Relaxed crystal structures

LuAu (Pm-3m), relaxed in LDA:
{"group": "Pm-3m", "cell": {"a": 3.439}, "sites": [["Lu", "1a", 0, 0, 0], ["Au", "1b", 0.5, 0.5, 0.5]]}

LuRu (Pm-3m), relaxed in LDA:
{"group": "Pm-3m", "cell": {"a": 3.249}, "sites": [["Lu", "1a", 0, 0, 0], ["Ru", "1b", 0.5, 0.5, 0.5]]}

LuSi (Cmcm), relaxed in LDA:
{"group": "Cmcm", "cell": {"a": 4.055, "b": 10.056, "c": 3.689}, "sites": [["Lu", "4c", 0, 0.1404, 0.25], ["Si", "4c", 0, 0.4205, 0.25]]}

LuZn (Pm-3m), relaxed in LDA:
{"group": "Pm-3m", "cell": {"a": 3.38}, "sites": [["Lu", "1a", 0, 0, 0], ["Zn", "1b", 0.5, 0.5, 0.5]]}

LuCo (Pm-3m), relaxed in LDA:
{"group": "Pm-3m", "cell": {"a": 3.156}, "sites": [["Lu", "1a", 0, 0, 0], ["Co", "1b", 0.5, 0.5, 0.5]]}
